Relaxed structures: P-43n Ag3PO4(100) on P4/nmm NdSF(001)

2 cells of Ag3PO4(100) on 5 of NdSF(001), with [011] along [120]; the film is strained by +3.9% and +3.9% in the plane and −5.0% along its normal. The learned potential PET-MAD placed the film on the substrate, for up to three pairs of terminations. DFT then relaxed up to 6 Å on each side of the interface, with the rest of the substrate held and the rest of the film rigid, and the same atoms of each slab alone.

The interface (48 Ag, 30 F, 30 Nd, 64 O, 16 P and 30 S atoms), relaxed in r2SCAN+rVV10:
218
Lattice="3.932 7.8641 0 -7.8641 3.932 0 0 0 56" pbc="T T F"
S -5.893 3.931 6.786
S -1.961 3.931 6.786
S -5.893 7.863 6.786
S -1.961 7.863 6.786
S 1.971 7.863 6.786
Nd 0.005 1.96 7.739
Nd -3.926 5.892 7.739
Nd 0.006 5.892 7.739
Nd -3.926 9.824 7.739
Nd 0.006 9.824 7.739
F -1.963 1.962 9.397
F -3.925 3.928 9.398
F 0.007 3.928 9.398
F -5.895 5.894 9.397
F -1.963 5.894 9.397
F 1.969 5.894 9.397
F -3.925 7.86 9.398
F 0.007 7.86 9.398
F -1.963 9.826 9.397
F -3.925 11.792 9.398
Nd -5.898 3.93 11.038
Nd -1.966 3.93 11.038
Nd -5.898 7.862 11.038
Nd -1.966 7.862 11.038
Nd 1.966 7.862 11.038
S -3.932 1.966 11.935
S 0 1.966 11.935
S -3.932 5.898 11.935
S 0 5.898 11.935
S -3.932 9.83 11.935
S -5.898 3.932 13.988
S -1.966 3.932 13.988
S 1.966 3.932 13.988
S -1.966 7.864 13.988
S 1.966 7.864 13.988
Nd -3.932 1.966 14.838
Nd 0 1.966 14.838
Nd -3.932 5.898 14.838
Nd 0 5.898 14.838
Nd -3.932 9.83 14.838
F 0 0 16.411
F -1.966 1.966 16.411
F -3.932 3.932 16.411
F 0 3.932 16.411
F -5.898 5.898 16.411
F -1.966 5.898 16.411
F 1.966 5.898 16.411
F -3.932 7.864 16.411
F 0 7.864 16.411
F -1.966 9.83 16.411
Nd -5.898 3.932 17.983
Nd -1.966 3.932 17.983
Nd 1.966 3.932 17.983
Nd -1.966 7.864 17.983
Nd 1.966 7.864 17.983
S -3.932 1.966 18.834
S 0 1.966 18.834
S -3.932 5.898 18.834
S 0 5.898 18.834
S -3.932 9.83 18.834
S -5.898 3.932 20.886
S -1.966 3.932 20.886
S 1.966 3.932 20.886
S -1.966 7.864 20.886
S 1.966 7.864 20.886
Nd -0.001 2.009 21.733
Nd -3.905 5.898 21.735
Nd -3.963 9.833 21.728
Nd 0.01 9.802 21.74
Nd -0.004 5.882 21.797
F -0.06 0.08 23.245
F -3.865 3.904 23.213
F -2.012 9.776 23.2
F -5.878 5.977 23.255
F -1.926 1.979 23.422
F -0.011 3.938 23.424
F -1.945 5.882 23.388
F 1.951 5.882 23.394
F 0.013 7.807 23.373
F -3.931 7.856 23.393
Nd -5.896 3.939 24.579
Nd -2.026 7.85 24.943
Nd 1.957 7.915 24.987
Nd -1.951 3.822 25.077
Nd -5.761 7.933 25.05
S -0.199 9.866 25.608
S -3.961 5.677 25.659
S -3.847 10.088 25.708
S 0.242 1.99 25.811
S 0 5.83 25.946
O -2.592 7.802 27.221
O 1.918 8.437 27.239
O -5.134 7.984 27.38
O -2.141 3.128 27.608
Ag -1.835 10.347 27.651
Ag -4.357 4.851 27.859
Ag -0.408 7.038 28.009
Ag -7.094 5.361 28.053
P -2.386 1.713 28.226
Ag 0.481 4.309 28.189
P -3.803 7.96 28.184
O 0.122 9.327 28.747
O -3.565 9.281 28.976
O -3.818 6.809 29.199
Ag 3.097 7.179 29.29
O -1.412 1.538 29.444
Ag -2.092 4.892 29.433
O -4.374 3.913 29.879
O 1.398 5.563 29.962
O -6.583 5.153 30.128
O -0.861 6.77 30.215
Ag -0.299 2.987 30.745
Ag -2.197 8.774 30.816
P -5.444 4.418 30.876
P 0.363 6.158 30.946
Ag -5.214 7.64 30.966
Ag -3.449 1.753 31.11
O -6.045 3.217 31.659
O -0.205 4.978 31.808
O 1.04 7.229 31.821
O -4.784 5.415 31.866
Ag -2.513 5.35 32.309
Ag 3.385 7.316 32.309
O -0.403 1.792 32.862
O -2.657 3.01 32.861
O -2.369 7.69 32.862
O -4.623 8.908 32.861
P -1.531 2.401 33.739
Ag -4.946 2.813 33.719
Ag 0.952 4.779 33.719
Ag -5.99 5.942 33.718
Ag -0.092 7.909 33.718
P -3.497 8.299 33.739
O -2.099 1.249 34.611
O -0.966 3.548 34.616
O -4.065 7.147 34.611
O -2.932 9.446 34.616
Ag -2.512 5.351 35.151
Ag 3.386 7.317 35.151
O -4.312 3.805 35.69
O -6.614 4.935 35.695
O 1.586 5.771 35.69
O -0.716 6.901 35.695
Ag -3.084 1.885 36.588
Ag 0.048 2.927 36.591
P -5.461 4.368 36.566
P 0.437 6.334 36.566
Ag -5.05 7.784 36.588
Ag -1.918 8.825 36.591
O -6.066 3.237 37.442
O -0.168 5.203 37.442
O -4.855 5.493 37.446
O 1.043 7.459 37.446
Ag -2.513 5.35 37.994
Ag 3.385 7.316 37.994
O -0.403 1.792 38.547
O -2.657 3.01 38.546
O -2.369 7.69 38.547
O -4.623 8.908 38.546
P -1.531 2.401 39.424
Ag -4.946 2.813 39.404
Ag 0.952 4.779 39.404
Ag -5.99 5.942 39.403
Ag -0.092 7.909 39.403
P -3.497 8.299 39.424
O -2.099 1.249 40.296
O -0.966 3.548 40.301
O -4.065 7.147 40.296
O -2.932 9.446 40.301
Ag -2.512 5.351 40.836
Ag 3.386 7.317 40.836
O -4.312 3.805 41.375
O -6.614 4.935 41.38
O 1.586 5.771 41.375
O -0.716 6.901 41.38
Ag -3.084 1.885 42.273
Ag 0.048 2.927 42.276
P -5.461 4.368 42.252
P 0.437 6.334 42.252
Ag -5.05 7.784 42.273
Ag -1.918 8.825 42.276
O -6.066 3.237 43.127
O -0.168 5.203 43.127
O -4.855 5.493 43.131
O 1.043 7.459 43.131
Ag -2.513 5.35 43.679
Ag 3.385 7.316 43.679
O -0.345 1.926 44.321
O -2.613 3.102 44.261
O -2.263 7.652 44.296
O -4.576 8.783 44.251
Ag -4.792 2.679 45.093
Ag -5.958 6.133 45.113
P -3.424 8.257 45.137
P -1.537 2.457 45.166
Ag 0.885 4.825 45.163
Ag -0.12 7.848 45.245
O -2.13 1.281 45.944
O -2.895 9.44 45.968
O -3.936 7.122 46.094
O -0.997 3.532 46.18
Ag 3.609 7.544 46.342
O -5.893 4.189 46.457
O 1.439 6.545 46.566
Ag -2.334 5.459 46.865
Ag 0.334 2.494 47.573
Ag -5.249 8.06 47.551
Ag -1.588 8.838 47.795
O -0.687 6.828 47.919
O -3.887 3.973 47.997
P -5.417 4.21 47.958
P 0.84 6.567 48.013
Ag -2.96 1.995 48.148
O -5.841 5.546 48.58
O 1.174 5.234 48.704
O -2.193 10.894 48.72
O 1.509 7.768 48.794
Ag 3.613 7.383 49.028

The strained slab of P-43n Ag3PO4(100) alone (48 Ag, 64 O and 16 P atoms), relaxed in r2SCAN+rVV10:
128
Lattice="3.932 7.8641 0 -7.8641 3.932 0 0 0 35.84" pbc="T T F"
Ag -2.522 5.212 6.853
O -2.912 3.133 7.2
O -2.095 7.297 7.156
O -0.379 2.887 7.322
O -4.62 7.606 7.256
Ag 0.009 7.861 7.812
P -3.287 7.991 7.914
O 2.011 8.785 7.922
O -3.054 9.522 7.906
P -1.714 2.455 7.955
Ag -4.988 2.562 8.068
Ag 0.582 4.501 8.361
Ag -5.693 6.128 8.361
Ag 3.452 7.218 8.988
O -1.727 2.945 9.441
O -3.29 7.477 9.391
Ag -2.351 5.245 9.544
O -6.627 4.815 9.817
O 1.593 5.832 9.763
O -4.299 3.79 9.943
O -0.68 6.948 9.965
Ag -1.962 8.903 10.692
Ag -3.183 1.765 10.811
Ag 0.152 2.909 10.791
P -5.483 4.317 10.771
P 0.501 6.366 10.758
Ag -5.082 7.807 10.793
O -6.085 3.169 11.635
O -0.021 5.19 11.627
O -4.974 5.486 11.649
O 1.143 7.474 11.636
Ag -2.487 5.377 12.236
Ag 3.411 7.343 12.236
O -0.377 1.82 12.789
O -2.631 3.037 12.788
O -2.343 7.718 12.789
O -4.597 8.935 12.788
Ag -4.92 2.84 13.646
Ag 0.979 4.806 13.646
Ag -5.964 5.97 13.644
Ag -0.066 7.936 13.644
P -1.505 2.428 13.666
P -3.471 8.326 13.666
O -2.073 1.277 14.538
O -0.939 3.576 14.543
O -4.039 7.175 14.538
O -2.905 9.474 14.543
Ag -2.485 5.378 15.078
Ag 3.413 7.344 15.078
O -4.285 3.833 15.617
O -6.587 4.962 15.622
O 1.613 5.798 15.617
O -0.689 6.928 15.622
Ag -3.057 1.913 16.515
Ag 0.075 2.954 16.518
P -5.435 4.395 16.493
P 0.463 6.361 16.493
Ag -5.023 7.811 16.515
Ag -1.891 8.852 16.518
O -6.039 3.264 17.368
O -0.141 5.23 17.368
O -4.828 5.521 17.373
O 1.07 7.487 17.373
Ag -2.487 5.377 17.921
Ag 3.411 7.343 17.921
O -0.377 1.82 18.474
O -2.631 3.037 18.473
O -2.343 7.718 18.474
O -4.597 8.935 18.473
Ag -4.92 2.84 19.331
Ag 0.979 4.806 19.331
Ag -5.964 5.97 19.33
Ag -0.066 7.936 19.33
P -1.505 2.428 19.351
P -3.471 8.326 19.351
O -2.073 1.277 20.223
O -0.939 3.576 20.228
O -4.039 7.175 20.223
O -2.905 9.474 20.228
Ag -2.485 5.378 20.763
Ag 3.413 7.344 20.763
O -4.285 3.833 21.302
O -6.587 4.962 21.307
O 1.613 5.798 21.302
O -0.689 6.928 21.307
Ag -3.057 1.913 22.2
Ag 0.075 2.954 22.203
P -5.435 4.395 22.178
P 0.463 6.361 22.178
Ag -5.023 7.811 22.2
Ag -1.891 8.852 22.203
O -6.039 3.264 23.054
O -0.141 5.23 23.054
O -4.828 5.521 23.058
O 1.07 7.487 23.058
Ag -2.487 5.377 23.606
Ag 3.411 7.343 23.606
O -0.319 1.953 24.247
O -2.587 3.129 24.188
O -2.237 7.679 24.223
O -4.549 8.81 24.177
Ag -4.765 2.706 25.02
Ag -5.931 6.16 25.04
P -1.51 2.484 25.093
Ag 0.912 4.852 25.09
P -3.398 8.284 25.064
Ag -0.093 7.875 25.172
O -2.103 1.308 25.871
O -2.869 9.468 25.895
O -3.909 7.149 26.021
O -0.971 3.56 26.107
Ag 3.636 7.571 26.268
O -5.866 4.216 26.384
O 1.465 6.572 26.493
Ag -2.307 5.486 26.792
Ag 0.361 2.522 27.5
Ag -5.222 8.088 27.478
Ag -1.562 8.866 27.722
O -0.661 6.856 27.846
O -3.861 4.001 27.924
P -5.39 4.238 27.885
P 0.867 6.594 27.939
Ag -2.933 2.023 28.075
O -5.814 5.574 28.507
O -6.098 3.057 28.647
O 1.201 5.261 28.631
O 1.535 7.795 28.721
Ag 3.639 7.411 28.955
